Relaxed structures: amorphous SiO2/HfO2 with an oxide layer of 75% Ba and 25% Nd

Each slab has the added oxide between SiO2 below and HfO2 above. Learned potentials melted, quenched and relaxed it. DFT then relaxed only its middle, for up to 12 steps.

A slab (Ba6Hf24Nd2O105Si24), relaxed in r2SCAN:
161
Lattice="10.5 0 0 0 10.5 0 0 0 30" pbc="T T F"
O 7.487 4.775 5.48
O 4.785 4.361 5.589
O 6.222 2.207 5.752
O 2.153 3.563 5.949
O 9.976 4.324 5.913
O 9.567 6.902 5.945
Si 6.265 3.812 6.038
O 0.274 1.742 6.239
Si 8.825 5.439 6.243
O 1.538 8.068 6.165
O 9.984 9.557 6.334
O 6.051 10.086 6.312
O 8.296 1.01 6.406
Si 0.625 3.317 6.483
Si 3.409 4.463 6.472
O 2.889 5.972 6.494
O 4.306 8.141 6.569
Si 6.728 1.001 6.736
Si 10.488 8.053 6.683
Si 9.77 0.587 6.827
Si 2.859 7.511 6.934
Si 5.507 8.925 7.315
O 6.395 3.799 7.659
O 8.242 5.737 7.729
O 6.797 7.999 7.753
O 0.604 3.731 8.037
O 3.838 4.085 8.006
O 0.049 7.833 8.335
O 9.853 0.628 8.433
O 6.477 1.127 8.364
Si 7.15 6.618 8.546
O 2.609 7.785 8.517
O 4.895 9.647 8.634
Si 5.287 4.387 8.668
O 5.663 5.964 8.734
Si 10.439 2.442 9.069
Si 1.265 8.117 9.365
Si 5.91 0.074 9.472
O 1.264 1.759 9.825
O 5.714 3.586 10.024
O 7.663 6.982 10.037
O 1.222 9.619 9.971
O 9.624 3.21 10.156
O 6.892 9.574 10.315
O 3.652 5.428 10.544
O 5.211 1.004 10.602
O 1.153 7.159 10.657
Si 0.873 0.474 10.76
Si 6.891 8.068 10.992
Si 5.936 2.4 11.072
O 5.286 7.692 11.178
O 9.873 0.635 11.378
O 7.464 2.011 11.471
Ba 1.743 4.03 11.467
Si 4.3 6.412 11.59
O 1.869 0.605 12.061
Si 8.703 1.313 12.319
Si 1.433 7.232 12.27
O 5.136 2.793 12.403
O 7.626 8.043 12.39
O 3.057 7.079 12.492
O 5.32 5.54 12.575
Ba 8.277 5.28 12.777
O 0.443 6.17 12.916
O 1.047 8.736 12.873
O 8.172 0.161 13.282
O 9.282 2.531 13.302
Si 4.876 4.135 13.333
Ba 5.633 10.005 13.274
Si 1.857 10.113 13.358
O 3.326 4.108 13.682
O 3.26 9.82 13.978
Nd 9.282 8.686 14.091
O 0.823 0.172 14.505
O 5.979 3.998 14.492
O 8.086 6.851 14.775
Si 9.237 2.726 14.962
O 8.794 4.25 15.273
O 0.329 2.544 15.431
O 8.049 1.948 15.75
O 5.516 8.853 15.711
Si 0.821 1.044 15.916
O 0.087 8.117 16.029
Hf 6.857 7.458 16.137
Ba 2.92 8.179 16.124
O 8.111 9.223 16.053
Ba 3.207 3.544 16.166
Hf 6.864 3.704 16.292
O 2.259 1.021 16.68
O 5.567 2.318 16.746
O 6.036 5.624 16.671
O 10.157 0.545 16.844
O 2.386 5.905 16.913
Nd 6.505 0.243 17.139
Ba 10.127 5.683 17.15
Hf 9.697 9.224 17.418
O 7.43 7.302 18.068
O 7.653 4.193 18.25
O 1.23 9.509 18.338
O 4.48 9.835 18.34
O 1.295 4.079 18.406
Hf 2.777 0.253 18.611
O 4.53 4.337 18.573
O 8.057 9.934 18.559
Hf 2.792 5.545 18.821
Hf 6.158 5.781 18.835
O 4.378 6.967 18.796
O 9.775 7.788 18.966
O 2.929 1.913 19.62
O 9.705 2.09 19.63
O 6.309 2.03 19.695
O 1.755 6.835 19.828
Hf 8.022 3.105 19.989
Hf 7.991 8.551 19.973
Hf 4.635 3.052 20.104
Hf 0.761 3.234 20.077
Hf 0.873 8.518 20.095
Hf 4.742 8.532 20.085
O 6.37 7.217 20.308
O 2.8 9.584 20.435
O 6.268 4.493 20.537
O 9.738 4.47 20.543
O 6.262 9.711 20.547
O 2.797 4.35 20.594
O 9.714 9.581 20.67
O 1.012 3.254 22.194
O 4.515 3.251 22.192
O 8.01 3.253 22.191
O 1.017 8.504 22.198
O 4.51 8.502 22.192
O 8.011 8.502 22.194
O 1.012 0.532 22.39
O 4.51 0.53 22.391
O 8.012 0.529 22.388
O 1.013 5.782 22.388
O 4.513 5.779 22.386
O 8.013 5.781 22.389
Hf 2.762 4.668 22.674
Hf 6.261 4.668 22.675
Hf 9.762 4.669 22.676
Hf 2.761 9.917 22.68
Hf 6.26 9.918 22.676
Hf 9.762 9.919 22.679
Hf 1.012 2.005 23.778
Hf 4.512 2.005 23.779
Hf 8.011 2.005 23.776
Hf 1.014 7.253 23.78
Hf 4.513 7.254 23.776
Hf 8.013 7.254 23.779
O 9.759 3.301 24.15
O 2.76 0.858 24.205
O 6.262 0.859 24.201
O 9.761 0.86 24.203
O 2.763 3.3 24.15
O 6.262 3.302 24.152
O 2.764 6.106 24.201
O 6.263 6.108 24.2
O 9.763 6.108 24.203
O 2.765 8.549 24.156
O 6.259 8.551 24.151
O 9.761 8.55 24.154

A slab (Ba6Hf24Nd2O105Si24), relaxed in r2SCAN:
161
Lattice="10.5 0 0 0 10.5 0 0 0 30" pbc="T T F"
O 8.751 1.072 5.358
O 0.899 1.515 5.475
O 9.747 3.645 5.566
O 7.981 8.925 5.636
O 6.188 0.344 5.836
O 9.071 6.394 5.842
O 3.649 1.097 5.89
Si 9.928 2.061 5.946
Si 7.746 10.481 6.075
O 7.373 4.471 6.215
Si 8.949 4.845 6.347
Si 2.13 1.106 6.473
Si 8.864 7.868 6.517
O 10.311 8.581 6.596
Si 5.07 1.144 6.688
O 5.533 2.681 6.855
O 1.906 10.106 7.05
Si 6.373 3.944 7.365
O 9.815 1.931 7.575
O 2.064 2.247 7.607
O 8.029 0.079 7.681
O 5.334 5.141 7.706
Si 0.784 9.171 7.733
O 9.45 4.824 7.904
O 8.181 7.773 8.002
O 4.922 0.519 8.188
O 1.421 7.861 8.419
Si 9.256 0.728 8.514
O 7.304 3.575 8.659
O 10.433 10.126 8.745
O 3.167 4.187 8.855
Si 4.35 5.271 8.975
O 5.898 8.499 9.021
Si 2.384 2.801 9.07
O 3.718 6.763 9.054
Si 8.369 4.73 9.152
Si 7.284 7.677 9.289
Si 4.938 9.826 9.282
O 7.446 6.056 9.502
Si 2.639 7.842 9.525
O 3.437 9.257 9.545
O 0.925 3.101 9.826
O 8.651 1.152 9.913
O 3.139 1.85 10.079
O 9.204 4.281 10.427
O 5.124 5.075 10.419
O 5.49 0.074 10.594
O 7.93 8.433 10.561
O 2.06 7.481 11.011
Si 10.471 3.522 11.051
Si 8.764 1.074 11.507
Si 5.994 5.341 11.801
O 9.899 2.161 11.871
O 10.117 7.738 11.947
Si 8.754 8.579 11.925
Si 5.886 0.512 12.057
O 7.289 1.315 12.108
O 7.503 5.24 12.131
O 9.164 10.13 12.106
O 0.71 4.285 12.232
O 5.474 6.916 12.208
Ba 2.193 1.423 12.275
Si 1.202 8.133 12.31
O 1.534 9.648 12.516
Ba 2.893 5.387 12.726
O 4.884 1.56 12.782
O 5.205 4.24 12.777
O 5.841 9.639 12.935
O 7.784 8.027 13.14
Si 6.124 8.04 13.209
O 1.489 7.223 13.609
Si 5.206 2.901 13.715
Ba 9.329 5.595 13.798
O 6.55 2.749 14.543
O 3.765 3.007 14.512
O 5.517 7.837 14.673
O 3.671 5.68 15.377
O 7.355 5.818 15.842
Ba 6.7 10.25 15.93
Ba 2.124 7.776 16.004
O 9.638 3.976 16.057
Hf 5.487 6.434 16.206
Hf 3.556 3.854 16.34
O 0.033 6.443 16.306
O 9.049 9.242 16.388
Nd 7.348 3.535 16.51
O 5.278 1.802 16.788
O 1.678 4.44 16.937
Si 0.122 4.917 16.902
O 5.273 4.506 16.967
O 1.228 0.677 17.246
O 6.382 7.977 17.293
O 8.474 1.462 17.366
Hf 9.966 0.006 17.595
Nd 8.636 7.269 17.572
O 4.19 6.849 17.929
O 3.33 2.952 18.389
O 10.014 5.159 18.442
Hf 4.963 1.711 18.647
O 7.055 5.716 18.739
O 3.4 0.372 18.793
O 6.626 0.406 18.87
O 10.131 8.781 18.918
Hf 1.671 1.702 19.075
Hf 5.745 7.266 19.148
O 10.168 1.233 19.264
O 6.434 3.044 19.316
Hf 8.215 1.758 19.417
Ba 3.054 5.215 19.709
O 7.492 8.271 19.735
O 1.192 3.442 20.012
O 4.922 8.665 20.345
Hf 7.002 4.723 20.437
Hf 10.226 4.657 20.415
O 8.65 3.403 20.494
O 1.922 8.584 20.494
Hf 3.351 9.952 20.549
Hf 6.658 9.829 20.56
Hf 0.126 8.21 20.731
O 5.332 5.89 20.789
O 0.927 6.292 20.837
O 1.848 0.835 20.893
O 8.275 0.541 20.978
O 5.014 0.726 20.976
O 8.602 5.97 21.002
O 3.28 4.689 22.614
O 6.782 4.691 22.612
O 10.288 4.697 22.617
O 3.282 9.941 22.609
O 6.786 9.94 22.61
O 10.281 9.946 22.611
O 3.283 1.967 22.806
O 6.785 1.967 22.805
O 10.284 1.974 22.803
O 3.283 7.216 22.808
O 6.785 7.217 22.806
O 10.285 7.222 22.805
Hf 1.531 0.856 23.092
Hf 5.033 0.854 23.093
Hf 8.535 0.854 23.095
Hf 1.533 6.104 23.1
Hf 5.033 6.103 23.097
Hf 8.536 6.105 23.096
Hf 3.283 3.438 24.197
Hf 6.784 3.438 24.195
Hf 10.284 3.44 24.197
Hf 3.284 8.69 24.194
Hf 6.785 8.69 24.195
Hf 10.285 8.692 24.196
O 1.532 2.29 24.621
O 5.034 2.29 24.62
O 8.536 2.291 24.623
O 1.534 4.733 24.576
O 5.032 4.731 24.57
O 8.531 4.732 24.567
O 1.534 7.544 24.624
O 5.034 7.541 24.62
O 8.535 7.541 24.623
O 1.532 9.984 24.564
O 5.033 9.982 24.566
O 8.532 9.983 24.57

A slab (Ba6Hf24Nd2O105Si24), relaxed in r2SCAN:
161
Lattice="10.5 0 0 0 10.5 0 0 0 30" pbc="T T F"
O 8.5 3.417 5.034
O 6.526 1.433 5.552
Si 7.221 2.867 5.954
O 3.839 0.305 6.122
O 5.876 3.805 6.166
Si 9.366 3.855 6.423
Si 5.399 0.698 6.519
O 0.466 3.497 6.643
O 9.153 5.465 6.576
O 6.089 9.77 6.786
O 1.533 9.385 6.973
Si 2.679 0.043 7.27
O 8.234 2.994 7.306
O 3.312 3.668 7.267
O 7.688 7.738 7.364
O 1.906 1.447 7.502
Si 4.943 3.433 7.477
Si 1.785 3.06 7.568
O 5.182 1.82 7.709
Si 8.811 6.591 7.697
O 10.291 7.312 7.889
Si 6.584 8.789 7.954
Si 1.046 8.331 8.152
O 2.461 7.602 8.595
O 5.242 8.067 8.576
O 3.459 9.999 8.616
O 5.672 4.279 8.657
O 8.081 5.749 8.894
O 7.314 9.8 9.002
O 1.367 3.552 9.065
Si 3.756 8.474 9.148
O 0.505 9.265 9.366
Ba 8.957 1.141 9.566
O 9.79 4.341 10.332
Si 5.411 4.404 10.264
Si 8.926 5.722 10.321
O 9.772 7.094 10.403
Si 0.74 3.636 10.546
O 5.514 5.981 10.72
O 3.678 8.559 10.754
Si 10.38 8.578 10.789
O 6.559 3.444 10.855
O 3.997 3.904 10.894
O 0.604 2.103 11.073
O 9.361 9.688 11.202
O 1.577 4.51 11.589
O 7.968 5.734 11.589
Ba 7.075 9.289 11.577
O 7.599 1.235 11.746
O 0.83 8.211 12.048
Si 6.826 2.525 12.197
Si 3.103 4.444 12.193
O 3.478 6.046 12.315
Si 5.043 6.346 12.254
Si 3.96 8.959 12.306
O 2.841 1.645 12.362
O 4.7 10.391 12.364
Si 1.221 1.675 12.597
O 5.161 7.896 12.695
O 0.815 0.149 12.947
O 5.427 2.279 12.979
Si 7.586 5.128 13.045
O 7.737 3.528 13.136
Si 4.178 1.237 13.236
O 5.998 5.494 13.242
O 2.806 8.915 13.396
Si 1.163 9.118 13.39
O 0.562 2.633 13.647
O 3.238 3.934 13.67
O 8.539 5.959 14.022
Ba 0.886 5.036 14.706
O 4.006 0.961 14.771
O 0.542 8.832 14.807
Ba 10.065 1.095 15.498
Si 8.089 6.109 15.624
Ba 4.8 3.569 15.767
O 7.466 7.601 15.803
O 7.112 4.876 15.953
O 10.499 3.363 16.317
O 9.453 5.897 16.431
O 5.524 9.71 16.74
O 2.011 1.448 16.752
O 7.611 1.867 16.776
Nd 3.273 10.109 16.804
O 2.638 4.875 16.913
O 4.745 6.668 17.009
O 2.357 7.63 17.276
Hf 6.282 7.899 17.366
Nd 8.579 3.908 17.616
Si 3.234 6.299 17.6
Ba 10.312 7.975 17.567
Hf 1.39 3.071 17.734
Hf 6.466 0.718 17.836
O 4.631 1.474 18.109
O 0.058 1.699 18.545
O 7.39 6.698 18.485
O 7.247 9.45 18.576
O 0.105 4.307 18.776
O 3.494 5.935 19.177
O 3.4 9.915 19.24
O 2.704 3.061 19.455
O 7.085 4.291 19.497
O 10.474 9.634 19.628
O 6.972 1.273 19.752
O 10.403 6.674 19.877
Hf 3.757 1.383 19.997
Hf 10.425 1.061 20.349
Hf 7.025 6.411 20.387
O 5.62 8.052 20.366
Hf 3.617 4.545 20.62
Hf 10.401 4.788 20.627
Hf 7.076 9.699 20.622
O 9.23 2.844 20.747
O 4.946 2.834 20.819
Hf 3.735 8.778 20.806
Hf 7.14 2.982 20.879
O 8.252 8.057 20.875
Hf 10.446 8.259 20.994
O 1.837 0.883 21.095
O 1.937 8.112 21.139
O 5.066 0.028 21.197
O 8.757 0.2 21.301
O 1.788 5.135 21.282
O 8.598 5.449 21.32
O 5.308 5.537 21.258
O 3.496 4.177 22.866
O 6.993 4.181 22.869
O 10.499 4.185 22.864
O 3.498 9.429 22.857
O 6.997 9.432 22.861
O 10.497 9.434 22.865
O 3.499 1.456 23.059
O 6.999 1.46 23.054
O 10.499 1.461 23.051
O 3.497 6.703 23.053
O 6.999 6.707 23.056
O 10.496 6.712 23.062
Hf 1.748 0.343 23.343
Hf 5.249 0.342 23.343
Hf 8.749 0.344 23.344
Hf 1.744 5.592 23.348
Hf 5.247 5.588 23.347
Hf 8.748 5.595 23.349
Hf -0.001 2.928 24.446
Hf 3.498 2.926 24.45
Hf 6.999 2.926 24.449
Hf 3.498 8.176 24.441
Hf 6.998 8.179 24.444
Hf 10.498 8.181 24.45
O 1.744 4.22 24.822
O 5.243 4.221 24.826
O 8.75 4.22 24.82
O 1.75 9.472 24.816
O 5.247 9.471 24.815
O 8.747 9.473 24.817
O 1.746 1.778 24.872
O 5.251 1.779 24.871
O 8.749 1.778 24.872
O 1.75 7.03 24.873
O 5.248 7.03 24.867
O 8.745 7.031 24.878

A slab (Ba6Hf24Nd2O105Si24), relaxed in r2SCAN:
161
Lattice="10.5 0 0 0 10.5 0 0 0 29" pbc="T T F"
O 1.021 2.878 5.037
O 8.848 3.365 5.017
O 9.662 0.844 5.168
O 3.728 3.622 5.203
O 1.872 5.429 5.224
O 8.555 5.945 5.247
O 8.934 8.699 5.164
O 5.6 1.878 5.505
O 6.349 4.383 5.499
Si 10.038 2.383 5.557
Si 2.183 3.877 5.633
Si 7.954 4.515 5.763
O 3.03 7.819 5.851
Si 8.817 10.15 5.899
Si 5.149 3.364 5.951
Si 9.135 7.288 5.966
O 4.617 9.996 6.02
O 7.244 10.468 6.016
O 0.26 7.228 6.144
Si 1.817 6.752 6.179
Si 5.798 0.552 6.396
Si 4.233 8.568 6.686
O 5.679 7.827 6.881
O 10.024 2.492 7.185
O 2.139 3.711 7.253
O 8.223 7.359 7.325
O 8.171 4.303 7.379
O 9.385 9.998 7.4
O 4.959 3.397 7.578
O 2.187 6.271 7.69
O 5.723 0.973 7.978
Si 6.803 7.678 8.05
Si 9.48 3.697 8.127
O 0.044 4.913 8.229
O 3.749 8.803 8.2
O 1.15 9.013 8.198
Si 1.66 4.864 8.286
Si 10.202 9.527 8.682
Si 5.265 2.351 8.781
O 7.001 8.979 9.041
O 6.411 6.537 9.095
Si 2.443 8.761 9.209
O 6.472 2.981 9.646
O 9.2 3.164 9.607
O 9.474 8.404 9.589
O 10.453 0.284 9.675
O 2.053 4.697 9.813
O 4.148 2.005 9.947
O 2.404 7.268 10.002
O 4.436 5.355 10.081
Si 8.074 8.904 10.315
O 2.616 9.774 10.38
Si 2.982 5.831 10.527
Si 5.728 6.261 10.545
Ba 5.028 9.792 10.828
O 8.193 10.48 10.8
Si 9.765 0.441 11.133
Si 9.351 3.309 11.238
Si 6.571 3.558 11.151
O 6.724 5.169 11.247
O 5.131 7.351 11.523
O 7.796 7.9 11.471
Si 3.967 2.252 11.614
O 10.098 1.914 11.684
O 9.742 4.761 11.689
Ba 0.254 7.033 11.667
O 7.86 2.977 11.892
O 2.675 3.118 12.028
O 5.291 3.141 12.023
O 2.605 5.756 12.105
O 10.209 9.753 12.166
O 4.08 0.93 12.492
Si 2.483 4.364 13.09
Ba 7.94 6.331 13.444
O 1.048 4.394 13.742
Si 10.322 9.567 13.82
O 1.067 8.412 13.96
O 3.72 4.512 14.092
O 0.153 0.484 14.427
O 9.207 8.62 14.542
Ba 2.542 0.432 14.61
Ba 4.019 6.857 14.792
Ba 5.766 3.294 15.063
O 6.312 5.795 15.229
O 9.581 5.944 15.495
Nd 0.019 3.684 15.605
O 8.338 2.694 15.825
Hf 0.235 7.598 15.795
O 2.108 2.509 15.964
O 1.766 6.268 16.284
O 1.592 9.045 16.552
Nd 7.638 5.951 17.101
O 6.541 3.879 17.519
O 6.517 8.03 17.494
O 9.406 7.977 17.471
O 3.932 0.669 17.579
O 6.642 0.714 17.596
O 3.973 4.263 17.627
O 9.178 0.597 17.746
Hf 7.988 2.427 17.742
O 9.261 4.178 17.716
Hf 2.797 2.485 17.776
O 3.671 7.692 17.846
Hf 2.656 5.809 18.044
Hf 7.714 9.55 18.023
Hf 2.596 9.627 18.135
O 1.479 3.931 18.326
O 1.554 1.044 18.483
O 1.034 6.24 19.135
Hf 5.372 4.165 19.224
O 6.293 5.98 19.165
Hf 5.24 7.71 19.211
Hf 10.356 0.565 19.314
Hf 5.307 0.787 19.261
Hf 10.322 4.411 19.328
Hf 10.213 7.709 19.33
O 1.034 9.247 19.356
O 6.512 2.421 19.536
O 6.388 9.508 19.542
O 3.919 2.457 19.673
O 9.439 2.461 19.662
O 8.993 9.428 19.74
O 3.832 5.921 19.769
O 9.078 6.014 19.765
O 3.881 9.514 19.765
O 5.03 0.719 21.424
O 10.278 0.716 21.404
O 5.028 4.218 21.423
O 10.278 4.211 21.408
O 5.031 7.713 21.422
O 10.278 7.717 21.406
O 2.502 0.715 21.611
O 7.749 0.712 21.607
O 2.504 4.212 21.613
O 7.749 4.214 21.601
O 2.505 7.717 21.612
O 7.75 7.712 21.598
Hf 3.62 2.463 21.909
Hf 8.867 2.464 21.886
Hf 3.621 5.965 21.906
Hf 8.869 5.963 21.886
Hf 3.619 9.466 21.905
Hf 8.867 9.463 21.885
Hf 1.026 0.713 22.994
Hf 6.285 0.711 23.005
Hf 1.03 4.21 22.996
Hf 6.286 4.213 23.002
Hf 1.03 7.714 22.993
Hf 6.287 7.71 23.001
O 2.178 2.461 23.43
O 4.991 2.467 23.382
O 7.434 2.464 23.419
O 10.235 2.463 23.361
O 2.176 5.963 23.422
O 4.99 5.965 23.382
O 7.434 5.963 23.417
O 10.236 5.964 23.36
O 2.175 9.464 23.426
O 4.99 9.466 23.377
O 7.433 9.457 23.419
O 10.234 9.469 23.359

A slab (Ba6Hf24Nd2O105Si24), relaxed in r2SCAN:
161
Lattice="10.5 0 0 0 10.5 0 0 0 30" pbc="T T F"
O 0.058 4.29 5.376
O 0.013 8.662 5.368
O 8.322 10.027 5.447
O 9.067 2.102 5.484
O 1.52 6.485 5.618
O 8.272 7.332 5.641
O 2.605 4.09 5.741
O 2.578 8.879 5.707
O 6.614 1.457 5.765
O 8.034 4.657 5.838
Si 9.26 3.594 6.045
Si 9.034 8.709 6.017
Si 8.101 0.973 6.12
Si 1.323 4.971 6.115
Si 1.286 8.006 6.096
O 4.821 10.1 6.131
O 4.25 2.17 6.225
O 4.728 7.453 6.262
Si 5.319 1.043 6.621
O 4.949 4.838 6.563
Si 8.076 6.075 6.645
Si 3.943 8.838 6.558
Si 3.852 3.66 6.653
Si 5.199 6.271 7.268
O 6.773 6.34 7.529
O 9.126 8.83 7.642
O 8.233 0.871 7.743
O 9.481 3.463 7.662
O 1.112 4.947 7.743
O 9.29 6.03 7.726
O 1.049 8.034 7.709
O 3.565 8.89 8.137
O 5.707 0.946 8.211
O 3.523 3.583 8.213
Si 10.117 4.784 8.366
Si 10.39 8.672 8.644
O 4.507 6.543 8.715
O 0.56 10.135 8.915
Si 7.152 0.854 8.962
O 1.491 1.993 8.99
Si 3.419 7.646 9.293
Si 2.693 3.036 9.457
O 2.105 6.776 9.716
Si 0.863 0.807 9.929
O 10.337 5.08 9.932
O 9.953 7.953 9.969
O 7.71 10.183 9.972
O 7.495 2.038 10.063
O 3.811 2.227 10.3
O 2.212 4.248 10.384
Ba 7.671 7.089 10.393
Si 1.325 5.602 10.56
O 9.985 1.144 10.742
O 3.925 8.216 10.69
Si 8.391 0.887 10.966
O 1.983 0.514 11.102
O 4.707 0.089 11.288
Si 3.48 1.145 11.476
Si 4.721 9.045 11.834
O 6.166 8.449 12.032
O 1.194 5.96 12.115
O 7.249 5.353 12.282
Ba 6.094 2.869 12.405
O 7.936 0.845 12.452
O 3.536 1.838 12.887
O 3.823 9.086 13.217
O 0.577 3.622 13.253
Si 0.625 5.177 13.495
O 9.581 5.84 13.639
Si 7.977 5.401 13.717
Ba 1.04 1.352 13.78
Ba 7.59 9.174 13.998
O 7.953 3.803 14.188
O 1.423 5.628 14.847
O 7.371 6.394 14.837
Si 3.941 9.489 14.798
O 8.422 1.346 15.096
O 5.448 10.004 15.157
O 6.019 2.5 15.25
O 3.148 0.329 15.376
Si 7.65 2.747 15.389
Ba 3.917 5.86 15.665
O 3.352 8.292 15.697
O 0.157 9.515 15.656
Ba 9.741 6.842 16.207
Hf 4.922 1.178 16.366
O 0.454 1.653 16.428
Hf 9.477 0.314 16.451
O 7.989 9.37 16.514
O 8.077 3.371 16.811
Nd 2.05 9.647 17.246
O 3.693 2.445 17.314
O 6.62 1.316 17.715
Nd 1.423 3.24 17.661
O 5.776 8.282 17.955
O 5.71 4.838 18.08
O 3.069 5.213 18.117
O 4.385 10.49 18.052
O 0.495 7.993 18.186
Hf 7.091 9.805 18.246
O 0.356 5.224 18.289
Hf 7.003 3.307 18.533
O 9.212 10.492 18.54
Hf 6.638 6.624 18.607
O 3.062 8.119 18.734
O 1.729 1.104 18.775
O 8.143 5.234 18.766
Hf 1.799 6.555 18.974
O 8.123 8.003 19.018
Hf 3.726 1.545 19.284
O 10.268 2.904 19.375
O 5.288 2.882 19.717
Hf 10.407 0.964 19.826
Hf 4.282 4.753 19.768
Hf 9.893 8.307 19.925
Hf 4.558 8.842 19.865
Hf 9.672 4.748 19.962
O 5.284 6.625 19.97
O 2.777 3.194 20.231
O 6.383 9.92 20.169
O 7.841 3.307 20.403
O 0.762 9.645 20.409
O 3.522 0.046 20.531
O 0.285 6.606 20.455
O 2.779 5.866 20.638
O 8.905 0.604 21.311
O 0.855 1.244 21.629
O 3.677 8.46 21.638
O 0.478 4.34 21.675
O 8.789 5.493 21.768
O 8.961 8.323 21.824
O 5.372 4.707 21.884
O 6.276 8.081 21.965
Hf 1.879 2.876 22.13
Hf 6.863 3.188 22.151
Hf 7.306 9.927 22.233
Hf 2.165 10.03 22.165
O 6.169 1.266 22.306
Hf 1.771 6.137 22.387
O 1.313 8.106 22.502
O 3.192 1.426 22.657
Hf 7.443 6.61 22.913
Hf 9.863 1.112 23.076
O 2.807 4.332 23.136
O 8.497 2.607 23.197
Hf 9.652 4.42 23.293
Hf 4.651 8.247 23.368
Hf 10.036 8.39 23.534
O 7.374 4.683 23.599
O 3.355 6.66 23.594
Hf 4.778 1.017 23.739
O 0.459 2.8 23.718
Hf 4.662 4.92 23.699
O 8.685 10.068 23.741
O 0.684 10.162 23.686
O 0.235 6.08 23.779
O 3.456 9.809 23.898
O 5.97 9.828 23.859
O 5.74 6.633 24.132
O 5.109 2.967 24.213
O 8.502 7.368 24.306

A slab (Ba6Hf24Nd2O105Si24), relaxed in r2SCAN:
161
Lattice="10.5 0 0 0 10.5 0 0 0 29" pbc="T T F"
O 4.976 3.59 5.001
O 7.311 4.863 5.052
O 5.118 6.359 5.061
O 6.064 8.851 5.113
O 5.819 0.955 5.202
O 8.28 0.032 5.333
O 8.697 2.614 5.307
O 0.345 1.408 5.379
O 3.318 1.573 5.479
Si 5.746 4.946 5.517
O 3.46 8.271 5.716
Si 6.719 10.214 5.738
Si 4.845 2.131 5.753
O 9.864 5.05 5.81
Si 5.002 7.804 5.791
Si 9.296 1.217 5.883
Si 8.514 4.124 5.864
Si 1.825 1.175 6.057
O 1.703 10.051 6.062
O 1.164 7.209 6.268
Si 2.095 8.552 6.543
Si 0.31 5.913 6.842
O 5.679 4.941 7.15
O 1.847 2.175 7.345
O 5.481 2.404 7.263
O 7.958 3.794 7.361
O 5.318 7.782 7.391
O 6.62 9.999 7.375
O 9.252 0.925 7.512
O 1.253 4.799 7.574
Si 6.4 3.652 7.834
O 9.771 6.56 7.867
O 2.117 8.838 8.141
Si 1.799 3.466 8.323
Si 5.643 9.071 8.324
O 8.858 8.914 8.541
O 4.357 10.012 8.642
Si 8.979 0.109 8.906
Si 9.502 7.548 9.118
O 3.105 3.888 9.192
Si 2.876 9.638 9.286
O 6.329 3.799 9.433
O 0.766 2.876 9.505
O 10.431 0.373 9.589
O 2.344 0.578 9.705
O 7.763 0.633 9.749
O 6.204 8.544 9.716
O 8.312 6.8 9.979
O 0.353 7.419 10.051
Si 1.022 1.393 10.292
Si 6.955 7.442 10.639
O 2.765 8.624 10.554
Ba 5.475 1.215 10.721
O 5.948 6.172 10.836
Si 3.086 3.761 10.869
Si 6.07 4.544 10.91
Ba 9.602 4.23 11.197
Si 1.338 8.098 11.188
O 2.573 2.3 11.283
O 4.632 3.929 11.337
O 2.169 4.922 11.487
O 0.489 9.347 11.673
O 0.268 1.452 11.799
O 7.19 4.036 11.882
O 7.42 8.251 11.954
O 1.651 7.188 12.462
Si 10.468 0.035 12.625
O 6.291 0.168 12.75
Si 7.416 9.581 12.926
O 8.879 10.324 12.898
Si 1.748 5.626 12.96
O 0.275 5.05 13.284
O 0.726 0.036 14.008
O 2.844 5.376 14.11
O 7.345 8.869 14.399
Ba 1.679 2.621 14.524
O 3.602 1.283 14.799
Ba 5.824 2.124 14.948
O 4.62 8.663 15.072
Nd 2.562 9.874 15.453
Ba 8.431 5.97 15.639
Si 6.126 9.001 15.561
Nd 3.92 6.476 15.982
Ba 9.241 10.481 16.028
O 6.419 0.006 16.139
O 6.657 4.317 16.129
O 1.995 7.644 16.196
O 1.082 0.877 16.391
O 6.514 7.647 16.38
O 7.851 2.162 17.836
O 2.66 5.684 17.875
O 2.547 9.622 17.939
O 5.329 2.361 18.003
O 2.566 2.577 18.049
O 0.085 5.89 17.997
O 5.246 5.949 18.014
O 7.829 5.97 18.037
O 10.487 9.255 17.961
Hf 6.601 4.098 18.133
Hf 1.355 7.683 18.143
O 7.838 9.366 18.071
O 0.045 2.589 18.159
O 5.281 9.332 18.206
Hf 6.57 0.578 18.384
Hf 1.39 0.856 18.364
Hf 6.606 7.649 18.491
Hf 1.357 4.189 18.575
Hf 9.111 2.353 19.553
Hf 3.995 2.456 19.578
O 8.069 4.09 19.617
Hf 3.967 5.88 19.601
Hf 9.219 5.914 19.587
O 2.814 7.648 19.562
Hf 9.232 9.348 19.605
Hf 3.867 9.46 19.589
O 8.024 0.613 19.845
O 2.84 0.751 19.845
O 5.336 4.169 19.946
O 8.068 7.637 19.921
O 0.065 0.629 19.964
O 5.332 0.69 20.029
O 2.784 4.195 19.99
O 0.103 7.633 20.002
O 0.067 4.255 20.109
O 5.301 7.576 20.087
O 4.18 2.409 21.718
O 9.431 2.405 21.717
O 4.182 5.902 21.712
O 9.429 5.907 21.712
O 4.179 9.418 21.71
O 9.428 9.417 21.709
O 1.455 2.407 21.916
O 6.705 2.404 21.906
O 1.452 5.904 21.91
O 6.703 5.9 21.913
O 1.453 9.409 21.906
O 6.702 9.403 21.91
Hf 0.336 0.657 22.201
Hf 5.586 0.654 22.198
Hf 0.339 4.154 22.204
Hf 5.587 4.151 22.203
Hf 0.34 7.657 22.196
Hf 5.592 7.652 22.2
Hf 2.923 2.405 23.303
Hf 8.17 2.401 23.299
Hf 2.925 5.904 23.295
Hf 8.175 5.901 23.298
Hf 2.924 9.409 23.294
Hf 8.175 9.406 23.295
O 1.771 0.654 23.727
O 4.213 0.657 23.672
O 7.019 0.654 23.724
O 9.462 0.653 23.673
O 7.022 4.149 23.728
O 1.774 4.158 23.73
O 4.215 4.156 23.676
O 9.462 4.156 23.672
O 1.778 7.657 23.718
O 4.216 7.658 23.665
O 7.028 7.652 23.724
O 9.467 7.658 23.666
